Relaxed crystal structures

Ac2NCl3 (Ibam), relaxed in r2SCAN+rVV10:
{"group": "Ibam", "cell": {"a": 7.02, "b": 14.273, "c": 6.32}, "sites": [["Ac", "8j", 0.1802, 0.0957, 0], ["N", "4a", 0, 0, 0.25], ["Cl", "4b", 0.5, 0, 0.25], ["Cl", "8j", 0.2035, 0.8077, 0]]}

Ac2ThO4I2 (I4/mmm), relaxed in r2SCAN+rVV10:
{"group": "I4/mmm", "cell": {"a": 4.121, "c": 24.748}, "sites": [["Th", "2a", 0, 0, 0], ["O", "8g", 0, 0.5, 0.0549], ["Ac", "4e", 0, 0, 0.3917], ["I", "4e", 0, 0, 0.1881]]}

Ac2ThO4Br2 (I4/mmm), relaxed in r2SCAN+rVV10:
{"group": "I4/mmm", "cell": {"a": 4.108, "c": 21.54}, "sites": [["Th", "2a", 0, 0, 0], ["O", "8g", 0, 0.5, 0.0632], ["Ac", "4e", 0, 0, 0.3751], ["Br", "4e", 0, 0, 0.1988]]}

YAc2O3I3 (P21/m), no spin, relaxed in r2SCAN+rVV10:
{"group": "P2_1/m", "cell": {"a": 12.539, "b": 4.173, "c": 10.003, "beta": 114.38}, "sites": [["Y", "2e", 0.7836, 0.25, 0.1013], ["Ac", "2e", 0.1273, 0.25, 0.1446], ["Ac", "2e", 0.4677, 0.25, 0.145], ["O", "2e", 0.2526, 0.25, 0.0066], ["O", "2e", 0.9097, 0.25, 0.9968], ["O", "2e", 0.5877, 0.25, 0.9968], ["I", "2e", 0.6356, 0.25, 0.6472], ["I", "2e", 0.9907, 0.25, 0.6739], ["I", "2e", 0.2924, 0.25, 0.6706]]}

Ac2O2(NO3)I (P4bm), relaxed in r2SCAN+rVV10:
{"group": "P4bm", "cell": {"a": 6.118, "c": 8.714}, "sites": [["Ac", "2a", 0, 0, 0.132], ["Ac", "2b", 0.5, 0, 0.8479], ["O", "4c", 0.2552, 0.7552, -0.0064], ["O", "4c", 0.1261, 0.6261, 0.3042], ["N", "2b", 0.5, 0, 0.38], ["O", "2b", 0.5, 0, 0.5187], ["I", "2a", 0, 0, 0.6468]]}

Ac2O2(NO3)I (Pc), no spin, relaxed in r2SCAN+rVV10:
{"group": "Pc", "cell": {"a": 8.709, "b": 6.118, "c": 6.117, "beta": 89.79}, "sites": [["Ac", "2a", 0.132, 0.75, 0], ["Ac", "2a", 0.8479, 0.25, 0.0026], ["O", "2a", 0.9933, 0.5053, 0.2569], ["O", "2a", 0.9937, 0.9958, 0.7474], ["N", "2a", 0.3793, 0.2411, 0.9929], ["O", "2a", 0.292, 0.3618, 0.1101], ["O", "2a", 0.3155, 0.1101, 0.8595], ["O", "2a", 0.5175, 0.2517, 0.0088], ["I", "2a", 0.6467, 0.7492, 0.0045]]}

Ac3O3I2Cl (P21/m), no spin, relaxed in r2SCAN+rVV10:
{"group": "P2_1/m", "cell": {"a": 12.833, "b": 4.281, "c": 9.378, "beta": 115.62}, "sites": [["Ac", "2e", 0.9565, 0.25, 0.1412], ["Ac", "2e", 0.6334, 0.25, 0.1408], ["Ac", "2e", 0.2999, 0.25, 0.1613], ["O", "2e", 0.0861, 0.25, 0.0102], ["O", "2e", 0.4189, 0.25, 0.0087], ["O", "2e", 0.745, 0.25, 0.9816], ["Cl", "2e", 0.1528, 0.25, 0.7032], ["I", "2e", 0.8139, 0.25, 0.6265], ["I", "2e", 0.4591, 0.25, 0.6389]]}

Ac2ThO4Br2 (P-3m1), relaxed in r2SCAN+rVV10:
{"group": "P-3m1", "cell": {"a": 4.129, "c": 13.53}, "sites": [["Th", "1a", 0, 0, 0], ["O", "2d", "1/3", "2/3", 0.0528], ["O", "2c", 0, 0, 0.1785], ["Ac", "2d", "1/3", "2/3", 0.2325], ["Br", "2d", "1/3", "2/3", 0.6146]]}

Ac2ZrO4I2 (I4/mmm), relaxed in r2SCAN+rVV10:
{"group": "I4/mmm", "cell": {"a": 3.945, "c": 25.181}, "sites": [["Zr", "2a", 0, 0, 0], ["O", "8g", 0, 0.5, 0.0489], ["Ac", "4e", 0, 0, 0.3962], ["I", "4e", 0, 0, 0.1867]]}
